Relaxed crystal structures

Hf3Ta3N8 (P-6), relaxed in r2SCAN:
{"group": "P-6", "cell": {"a": 8.436, "c": 3.162}, "sites": [["Hf", "3j", 0.4479, 0.1379, 0], ["Ta", "3k", 0.5346, 0.8567, 0.5], ["N", "3j", 0.6482, 0.0344, 0], ["N", "3k", 0.3198, 0.9461, 0.5], ["N", "1f", "2/3", "1/3", 0.5], ["N", "1c", "1/3", "2/3", 0]]}

Sr2Hf2Ta4N9 (C2/m), relaxed in r2SCAN:
{"group": "C2/m", "cell": {"a": 5.512, "b": 9.516, "c": 8.489, "beta": 90.31}, "sites": [["Sr", "4g", 0, 0.3318, 0], ["Hf", "4i", 0.6732, 0, 0.3457], ["Ta", "8j", 0.1548, 0.1573, 0.3471], ["N", "4i", 0.3275, 0, 0.2162], ["N", "8j", 0.8329, 0.1752, 0.2218], ["N", "2c", 0, 0, 0.5], ["N", "4h", 0, 0.333, 0.5]]}

SrHf2Ta4N10 (Amm2), relaxed in r2SCAN:
{"group": "Amm2", "cell": {"a": 13.648, "b": 3.102, "c": 10.5}, "sites": [["Sr", "2a", 0, 0, 0.5198], ["Hf", "4c", 0.2561, 0, 0], ["Ta", "4c", 0.1364, 0, 0.2642], ["Ta", "4c", 0.3741, 0, 0.7409], ["N", "2a", 0, 0, 0.2083], ["N", "2b", 0.5, 0, 0.8086], ["N", "4c", 0.1186, 0, 0.8867], ["N", "4c", 0.3762, 0, 0.1243], ["N", "4c", 0.1906, 0, 0.6335], ["N", "4c", 0.2965, 0, 0.366]]}

Y3Hf3TiN8 (R-3m), relaxed in r2SCAN:
{"group": "R-3m", "cell": {"a": 6.441, "c": 16.436}, "sites": [["Y", "9e", 0.5, 0, 0], ["Hf", "9d", 0.5, 0, 0.5], ["Ti", "3b", 0, 0, 0.5], ["N", "18h", 0.174, 0.826, 0.096], ["N", "6c", 0, 0, 0.2428]]}

Y2Hf2NbN6 (C2/m), relaxed in r2SCAN:
{"group": "C2/m", "cell": {"a": 5.586, "b": 9.577, "c": 5.805, "beta": 108.53}, "sites": [["Y", "4g", 0, 0.1679, 0], ["Nb", "2c", 0, 0, 0.5], ["Hf", "4h", 0, 0.3373, 0.5], ["N", "4i", 0.2415, 0, 0.2858], ["N", "8j", 0.2711, 0.3298, 0.2844]]}

Lu6Hf3N10 (C2/m), relaxed in r2SCAN:
{"group": "C2/m", "cell": {"a": 5.715, "b": 16.422, "c": 5.716, "beta": 109.13}, "sites": [["Lu", "4g", 0, 0.194, 0], ["Lu", "4g", 0, 0.4033, 0], ["Lu", "4h", 0, 0.0961, 0.5], ["Hf", "4h", 0, 0.3007, 0.5], ["Hf", "2d", 0, 0.5, 0.5], ["N", "4i", 0.7265, 0, 0.2722], ["N", "8j", 0.2763, 0.1074, 0.2752], ["N", "8j", 0.2503, 0.2981, 0.2578]]}

Lu6Hf3N10 (Cmc21), relaxed in r2SCAN:
{"group": "Cmc2_1", "cell": {"a": 3.247, "b": 10.859, "c": 27.649}, "sites": [["Lu", "4a", 0, 0.7023, 0.25], ["Hf", "4a", 0, 0.4427, 0.1851], ["Hf", "4a", 0, 0.5534, 0.8131], ["Hf", "4a", 0, 0.175, 0.1314], ["Lu", "4a", 0, 0.8193, 0.8662], ["Lu", "4a", 0, 0.905, 0.0774], ["Lu", "4a", 0, 0.0895, 0.9198], ["Lu", "4a", 0, 0.6336, 0.025], ["Lu", "4a", 0, 0.3616, 0.9718], ["N", "4a", 0, 0.3469, 0.2487], ["N", "4a", 0, 0.071, 0.196], ["N", "4a", 0, 0.9249, 0.7983], ["N", "4a", 0, 0.8077, 0.1535], ["N", "4a", 0, 0.1766, 0.8447], ["N", "4a", 0, 0.5481, 0.1056], ["N", "4a", 0, 0.4523, 0.8969], ["N", "4a", 0, 0.2675, 0.0556], ["N", "4a", 0, 0.7237, 0.9498], ["N", "4a", 0, -0.0042, 0.0018]]}
